Relaxed structures from a DFT study of the ligand transfer O* + Hhfac → O-H* + hfac*, which hands hfac to a top Hf atom (originally bonded to 6 O) on bare monoclinic HfO2(-111)

They can include metastable forms and reference structures, such as a clean host or a free molecule. Learned potentials proposed many of the starting structures, and made any amorphous part.

A slab (C5F6H2Hf36O74), relaxed in r2SCAN+rVV10 with the first 36 atoms held:
123
Lattice="11.8704 0 0 -4.9449 11.0328 0 0 0 27.5" pbc="T T F"
O 7.925 3.174 6
O 2.319 6.852 6
O -3.286 10.529 6
O 10.59 0.415 6.448
O 4.985 4.093 6.448
O -0.62 7.771 6.448
O 4.385 0.5 6.553
O -1.22 4.177 6.553
O 5.045 7.855 6.553
O 8.164 0.628 6.949
Hf 9.442 2.306 6.904
O 2.559 4.306 6.949
Hf 3.837 5.984 6.904
O -3.046 7.983 6.949
Hf -1.768 9.662 6.904
O 1.771 1.988 7.136
O 8.036 5.665 7.136
O 2.431 9.343 7.136
Hf 3.791 2.556 7.16
Hf -1.815 6.234 7.16
Hf 4.451 9.911 7.16
Hf 6.25 0.095 7.445
Hf 0.579 0.316 7.425
Hf 0.645 3.773 7.445
Hf 6.844 3.994 7.425
Hf 6.91 7.45 7.445
Hf 1.239 7.671 7.425
O 5.826 2.099 7.943
O 0.221 5.776 7.943
O 6.486 9.454 7.943
O -0.571 2.208 8.154
O 5.695 5.886 8.154
O 0.089 9.564 8.154
O 8.513 3.061 8.492
O 2.908 6.738 8.492
O -2.697 10.416 8.492
O 3.737 2.892 9.13
O -1.872 6.558 9.13
O 4.395 10.248 9.129
O 6.636 0.183 9.498
O 1.029 3.859 9.499
O 7.297 7.531 9.496
O 0.224 0.265 9.734
O 6.493 3.938 9.734
O 0.884 7.616 9.73
Hf 5.486 2.026 10.037
Hf -0.119 5.699 10.032
Hf 6.146 9.379 10.028
O 4.218 0.429 10.205
O -1.39 4.105 10.219
O 4.875 7.785 10.193
Hf -0.287 2.242 10.291
Hf 5.977 5.914 10.269
Hf 0.374 9.593 10.272
Hf 8.542 3.526 10.511
Hf 2.934 7.219 10.497
Hf -2.672 10.893 10.494
O 9.64 1.667 10.575
O 4.037 5.351 10.573
O -1.571 9.024 10.56
Hf 8.369 0.075 10.741
Hf 2.77 3.756 10.742
Hf -2.838 7.437 10.733
O 1.767 1.839 11.037
O 2.421 9.193 11.036
O 8.026 5.505 11.051
O 7.224 1.92 11.287
O 1.615 5.597 11.277
O -3.992 9.278 11.269
O 4.514 2.892 11.64
O -1.084 6.578 11.638
O 5.174 10.234 11.637
O -0.272 2.681 12.307
O 5.998 6.396 12.279
O 0.389 10.037 12.285
O 3.208 7.252 12.615
O -2.383 10.913 12.61
O 8.832 3.559 12.665
O 2.43 3.679 12.832
O -3.185 7.366 12.81
O 3.078 11.024 12.83
Hf 1.419 1.765 13.326
Hf 7.606 1.987 13.347
Hf 7.667 5.456 13.317
Hf 1.996 5.685 13.326
Hf -3.603 9.354 13.324
Hf 2.067 9.135 13.353
O 0.225 0.096 13.643
Hf 4.453 3.216 13.622
O 6.479 3.783 13.623
Hf -1.149 6.919 13.607
Hf 5.132 10.558 13.605
O 0.879 7.463 13.666
O 5.677 1.463 13.776
O 0.07 5.147 13.816
O 6.361 8.81 13.837
Hf -1.151 3.468 13.946
Hf 5.067 7.139 13.869
Hf -0.533 10.824 13.863
O 9.519 1.527 14.215
O 3.85 5.299 14.218
O -1.745 8.952 14.231
O 3.27 1.663 14.318
O -2.374 5.428 14.321
O 3.928 9.026 14.333
O 0.398 2.595 14.777
O 6.581 6.253 14.777
O 0.99 9.97 14.778
H 8.69 2.197 15.838
O 7.7 2.113 15.969
F 4.914 3.494 16.088
O 9.91 3.549 16.174
F -0.813 5.95 16.623
C 7.192 3.117 16.663
C 9.217 4.422 16.714
C 5.726 2.897 17.012
C 7.841 4.243 17.048
F -2.78 6.787 16.994
F 5.42 1.613 17.051
C -1.994 5.73 17.198
H 7.301 5.016 17.573
F 5.43 3.461 18.18
F -1.792 5.614 18.526

A slab (C5F6H2Hf36O74), relaxed in r2SCAN+rVV10 with the first 36 atoms held:
123
Lattice="11.8704 0 0 -4.9449 11.0328 0 0 0 27.5" pbc="T T F"
O 7.925 3.174 6
O 2.319 6.852 6
O -3.286 10.529 6
O 10.59 0.415 6.448
O 4.985 4.093 6.448
O -0.62 7.771 6.448
O 4.385 0.5 6.553
O -1.22 4.177 6.553
O 5.045 7.855 6.553
O 8.164 0.628 6.949
Hf 9.442 2.306 6.904
O 2.559 4.306 6.949
Hf 3.837 5.984 6.904
O -3.046 7.983 6.949
Hf -1.768 9.662 6.904
O 1.771 1.988 7.136
O 8.036 5.665 7.136
O 2.431 9.343 7.136
Hf 3.791 2.556 7.16
Hf -1.815 6.234 7.16
Hf 4.451 9.911 7.16
Hf 6.25 0.095 7.445
Hf 0.579 0.316 7.425
Hf 0.645 3.773 7.445
Hf 6.844 3.994 7.425
Hf 6.91 7.45 7.445
Hf 1.239 7.671 7.425
O 5.826 2.099 7.943
O 0.221 5.776 7.943
O 6.486 9.454 7.943
O -0.571 2.208 8.154
O 5.695 5.886 8.154
O 0.089 9.564 8.154
O 8.513 3.061 8.492
O 2.908 6.738 8.492
O -2.697 10.416 8.492
O 3.737 2.891 9.126
O -1.872 6.558 9.132
O 4.395 10.253 9.132
O 6.638 0.182 9.499
O 1.025 3.859 9.496
O 7.297 7.528 9.497
O 0.226 0.262 9.732
O 6.494 3.939 9.734
O 0.886 7.618 9.73
Hf 5.493 2.024 10.041
Hf -0.122 5.698 10.032
Hf 6.142 9.38 10.03
O 4.221 0.427 10.212
O -1.393 4.106 10.223
O 4.876 7.786 10.192
Hf -0.284 2.237 10.273
Hf 5.977 5.913 10.272
Hf 0.375 9.592 10.272
Hf 8.535 3.516 10.516
Hf 2.933 7.225 10.494
Hf -2.669 10.889 10.494
O 9.646 1.667 10.575
O 4.037 5.357 10.573
O -1.574 9.019 10.556
Hf 2.77 3.759 10.733
Hf -2.839 7.431 10.737
Hf 8.365 0.084 10.754
O 1.771 1.835 11.034
O 2.425 9.201 11.043
O 8.028 5.497 11.061
O 7.225 1.92 11.297
O 1.616 5.602 11.272
O -3.993 9.27 11.274
O 4.504 2.904 11.621
O -1.082 6.577 11.644
O 5.173 10.236 11.643
O -0.254 2.698 12.279
O 6.006 6.404 12.281
O 0.38 10.007 12.287
O 3.211 7.26 12.611
O -2.381 10.906 12.608
O 8.826 3.544 12.68
O 8.028 0.004 12.849
O 2.429 3.683 12.827
O -3.182 7.353 12.822
Hf 1.424 1.764 13.323
Hf 7.667 5.451 13.33
Hf 2.006 5.695 13.318
Hf -3.602 9.349 13.327
Hf 7.608 1.987 13.412
Hf 2.068 9.14 13.357
O 0.233 0.098 13.638
Hf 4.445 3.213 13.6
O 6.458 3.792 13.606
Hf -1.146 6.916 13.612
Hf 5.138 10.56 13.612
O 5.641 1.457 13.686
O 0.883 7.467 13.684
O 0.082 5.156 13.806
Hf -1.136 3.487 13.877
Hf 5.068 7.141 13.869
O 6.367 8.812 13.852
Hf -0.537 10.826 13.854
O 9.561 1.529 14.227
O 3.852 5.311 14.212
O -1.747 8.942 14.236
O 3.259 1.663 14.318
O -2.354 5.397 14.343
O 3.932 9.025 14.334
O 0.385 2.609 14.759
O 6.581 6.249 14.784
O 0.994 9.991 14.777
O 7.433 2.146 15.748
H 9.318 2.455 15.852
F 4.723 3.478 16.115
O 9.817 3.254 16.204
C 6.993 2.998 16.534
C 9.068 4.177 16.768
F -0.801 5.454 16.757
F 5.182 1.554 17.026
C 5.536 2.825 17.001
C 7.728 4.108 17.004
F -2.648 6.481 17.249
C -1.987 5.33 17.347
H 7.244 4.902 17.551
F 5.316 3.372 18.194
F -1.772 5.083 18.653

A slab (C5F6H2Hf36O74), relaxed in r2SCAN+rVV10 with the first 36 atoms held:
123
Lattice="11.8704 0 0 -4.9449 11.0328 0 0 0 27.5" pbc="T T F"
O 7.925 3.174 6
O 2.319 6.852 6
O -3.286 10.529 6
O 10.59 0.415 6.448
O 4.985 4.093 6.448
O -0.62 7.771 6.448
O 4.385 0.5 6.553
O -1.22 4.177 6.553
O 5.045 7.855 6.553
O 8.164 0.628 6.949
Hf 9.442 2.306 6.904
O 2.559 4.306 6.949
Hf 3.837 5.984 6.904
O -3.046 7.983 6.949
Hf -1.768 9.662 6.904
O 1.771 1.988 7.136
O 8.036 5.665 7.136
O 2.431 9.343 7.136
Hf 3.791 2.556 7.16
Hf -1.815 6.234 7.16
Hf 4.451 9.911 7.16
Hf 6.25 0.095 7.445
Hf 0.579 0.316 7.425
Hf 0.645 3.773 7.445
Hf 6.844 3.994 7.425
Hf 6.91 7.45 7.445
Hf 1.239 7.671 7.425
O 5.826 2.099 7.943
O 0.221 5.776 7.943
O 6.486 9.454 7.943
O -0.571 2.208 8.154
O 5.695 5.886 8.154
O 0.089 9.564 8.154
O 8.513 3.061 8.492
O 2.908 6.738 8.492
O -2.697 10.416 8.492
O 3.739 2.915 9.126
O -1.867 6.571 9.13
O 4.399 10.263 9.131
O 6.639 0.182 9.498
O 1.037 3.863 9.5
O 7.301 7.532 9.496
O 0.229 0.269 9.739
O 6.495 3.95 9.732
O 0.886 7.62 9.73
Hf -0.115 5.695 10.033
Hf 6.146 9.384 10.027
Hf 5.482 2.033 10.055
O 4.211 0.427 10.167
O -1.393 4.108 10.188
O 4.868 7.789 10.167
Hf -0.279 2.255 10.287
Hf 5.971 5.923 10.275
Hf 0.378 9.606 10.267
Hf 8.538 3.509 10.486
Hf 2.927 7.229 10.482
Hf -2.669 10.9 10.498
O 9.657 1.671 10.584
O 4.048 5.362 10.609
O -1.564 9.027 10.571
Hf -2.827 7.452 10.726
Hf 8.363 0.093 10.753
Hf 2.788 3.748 10.759
O 8.042 5.506 11.044
O 2.42 9.205 11.036
O 1.761 1.845 11.054
O 7.237 1.927 11.271
O 1.62 5.605 11.285
O -3.99 9.27 11.274
O 4.464 2.831 11.636
O -1.088 6.559 11.643
O 5.169 10.218 11.645
O -0.237 2.774 12.292
O 6.065 6.511 12.274
O 0.4 10.103 12.271
O 8.858 3.593 12.628
O 3.24 7.282 12.592
O -2.369 10.904 12.599
O 8.022 0.035 12.842
O -3.177 7.35 12.821
O 2.459 3.71 12.876
Hf 7.767 5.399 13.191
Hf 1.432 1.78 13.33
O 6.414 3.884 13.259
Hf 1.996 5.706 13.329
Hf 2.059 9.187 13.334
Hf -3.59 9.349 13.327
Hf 7.621 2.046 13.391
O 0.242 0.096 13.597
Hf -1.13 6.917 13.61
O 0.887 7.497 13.59
Hf 5.154 10.588 13.602
Hf 4.471 3.253 13.674
O 5.712 1.499 13.804
Hf 4.994 7.208 13.78
Hf -1.161 3.456 13.927
O 0.11 5.177 13.902
O 6.397 8.783 13.921
Hf -0.533 10.861 13.863
O 9.618 1.53 14.104
O 3.878 5.406 14.22
O -1.728 8.952 14.217
O 3.269 1.643 14.286
O -2.336 5.387 14.293
O 3.934 9.04 14.297
O 0.382 2.589 14.777
O 6.549 6.161 14.843
O 0.995 9.987 14.769
O 7.849 3.071 15.348
H 6.241 5.407 15.364
O 5.084 3.369 15.789
C 7.799 2.74 16.56
F 10.088 3.358 16.607
C 5.374 2.654 16.772
F 4.104 0.681 16.972
F 9.587 1.337 17.238
C 6.658 2.436 17.291
F 3.046 2.558 17.254
C 9.167 2.607 17.255
C 4.197 1.939 17.467
H 6.761 2.004 18.276
F 9.138 3.017 18.524
F 4.388 1.831 18.79
